Relaxed structures from a DFT study of N on O's site in amorphous Ga2O3

They can include metastable forms and reference structures, such as a clean host or a free molecule. Learned potentials proposed many of the starting structures, and made any amorphous part.

A periodic cell (Ga72NO107, charge -1), relaxed in HSE06:
180
Lattice="12.8654 0 0 0 12.8654 0 0 0 12.8654" pbc="T T T"
O 2.219 9.51 0.041
O 7.565 4.753 0.088
O 5.007 11.164 0.089
O 12.773 12.006 0.089
Ga 10.664 6.184 0.207
O 6.428 7.14 0.296
O 3.395 0.873 0.418
Ga 5.832 4.218 0.437
Ga 6.834 11.177 0.386
O 12.221 9.244 0.604
Ga 6.998 1.327 0.688
O 1.741 6.258 0.664
Ga 7.915 6.509 1.04
Ga 1.959 1.918 1.061
O 2.523 3.745 1.129
Ga 2.154 8.02 1.093
O 9.826 10.054 1.095
Ga 11.436 11.115 1.116
Ga 5.233 8.195 1.166
Ga 4.33 12.388 1.287
O 8.33 2.334 1.445
O 12.749 4.12 1.473
Ga 11.38 1.415 1.698
O 5.871 0.491 1.91
O 10.573 12.65 1.852
O 0.335 1.44 1.996
O 10.968 6.222 1.997
O 3.7 7.618 1.959
Ga 1.497 5.124 2.116
O 7.605 11.394 2.097
O 5.457 3.987 2.243
O 5.924 9.512 2.164
Ga 12.297 8.889 2.449
Ga 8.545 9.865 2.473
O 8.327 5.593 2.588
O 8.323 8.066 2.6
O 10.654 2.797 2.686
O 1.198 8.44 2.709
O 12.269 10.733 2.83
O 3.698 11.713 2.836
Ga 11.602 4.595 2.85
N 2.786 1.893 3.129
Ga 3.803 3.52 3.062
O 5.861 6.653 3.073
Ga 6.749 4.889 3.348
O 3.045 5.245 3.28
Ga 9.891 6.768 3.448
Ga 6.782 12.673 3.406
Ga 8.982 2.434 3.486
O 0.342 5.402 3.593
Ga 4.091 6.849 3.647
Ga 9.898 12.317 3.568
O 8.49 0.61 3.736
Ga 0.975 1.736 3.701
O 11.14 8.287 3.743
Ga 5.28 9.869 3.82
Ga 3.075 0.098 4.002
O 7.423 3.248 3.965
O 9.427 10.589 3.955
Ga 7.275 7.381 4.162
O 1.209 0.041 4.333
O 10.549 5.128 4.258
O 3.831 8.821 4.259
Ga 2.012 9.03 4.304
O 11.361 0.049 4.502
Ga 12.839 11.524 4.455
O 6.061 11.363 4.562
O 5.796 0.912 4.722
O 12.751 2.557 4.909
O 4.55 3.576 4.856
O 9.02 7.439 4.963
O 6.426 8.782 4.963
Ga 6.139 2.61 5.133
O 6.924 5.694 5.08
Ga 10.399 9.444 5.062
O 1.495 10.545 5.125
O 9.898 2.631 5.334
Ga 0.655 6.132 5.269
O 1.71 7.609 5.445
O 4.091 6.492 5.528
Ga 11.318 1.505 5.631
O 11.802 10.503 5.718
O 3.59 12.39 5.733
Ga 10.527 4.373 5.906
O 1.753 4.687 5.975
Ga 3.652 4.771 5.951
Ga 5.423 12.426 6.013
O 12.055 6.353 6.34
Ga 0.677 3.3 6.455
Ga 7.519 4.974 6.63
O 6.811 3.245 6.67
Ga 3.255 7.702 6.712
O 9.62 9.161 6.683
O 9.298 5.355 6.831
Ga 6.402 8.786 6.767
Ga 2.456 11.28 6.766
Ga 9.261 7.264 6.857
O 11.831 3.667 7.059
O 3.09 9.532 7.12
O 1.484 1.835 7.153
O 8.865 11.921 7.159
O 11.583 0.731 7.32
Ga 12.49 10.429 7.425
O 6.259 0.098 7.514
O 7.522 7.536 7.491
O 6.008 10.427 7.459
O 0.844 11.796 7.638
O 4.17 4.591 7.694
O 4.992 8 7.779
Ga 12.093 7.043 8.047
O 0.188 8.746 7.958
Ga 10.115 12.763 8.064
O 4.622 2.06 8.244
Ga 5.756 3.578 8.214
O 2.384 6.899 8.197
Ga 7.406 11.558 8.197
Ga 2.858 2.314 8.314
O 6.779 5.16 8.31
O 3.577 11.688 8.389
Ga 0.297 0.768 8.547
O 10.353 7.588 8.455
Ga 9.771 9.373 8.549
Ga 4.349 9.925 8.582
O 11.011 10.851 8.645
Ga 6.119 6.798 8.787
Ga 11.625 3.845 8.951
O 2.125 3.814 9.079
Ga 1.672 8.392 9.138
Ga 5.967 0.905 9.199
Ga 3.134 5.444 9.203
O 12.394 5.556 9.155
O 8.18 9.981 9.209
O 9.885 3.882 9.338
O 6.897 2.538 9.362
O 9.561 0.915 9.458
O 2.039 1.065 9.539
O 12.69 2.426 9.489
Ga 8.73 2.599 9.713
O 7.263 12.509 9.839
O 4.763 6.06 9.916
O 3.044 9.278 9.865
Ga 3.168 12.516 9.947
O 12.407 12.754 10.139
O 5.31 10.225 10.237
O 0.474 7.751 10.339
O 6.704 7.62 10.376
Ga 6.936 9.439 10.478
Ga 11.363 11.161 10.509
O 4.647 0.634 10.553
Ga 1.383 2.857 10.607
Ga 0.38 5.949 10.811
O 2.254 5.788 10.885
O 0.023 10.197 10.938
O 10.497 9.232 11.003
Ga 8.677 0.139 11.063
O 3.134 3.19 11.436
O 2.702 11.516 11.4
O 8.61 2.132 11.527
O 0.264 4.184 11.451
Ga 5.337 6.852 11.535
Ga 12.186 8.557 11.601
Ga 3.865 9.944 11.558
O 10.13 11.964 11.571
Ga 12.459 0.643 11.812
Ga 4.232 1.815 11.892
O 12.012 6.735 12.06
O 1.024 1.757 12.184
O 7.625 9.83 12.179
Ga 1.174 10.832 12.205
O 4.478 8.349 12.277
Ga 2.843 4.884 12.405
Ga 9.344 9.154 12.423
O 4.63 5.347 12.548
O 7.503 12.761 12.546
O 11.318 1.821 12.744
O 5.785 2.468 12.663
Ga 12.065 3.536 12.737
O 10.382 4.385 12.721
O 9.236 7.309 12.845
Ga 8.832 3.386 12.856
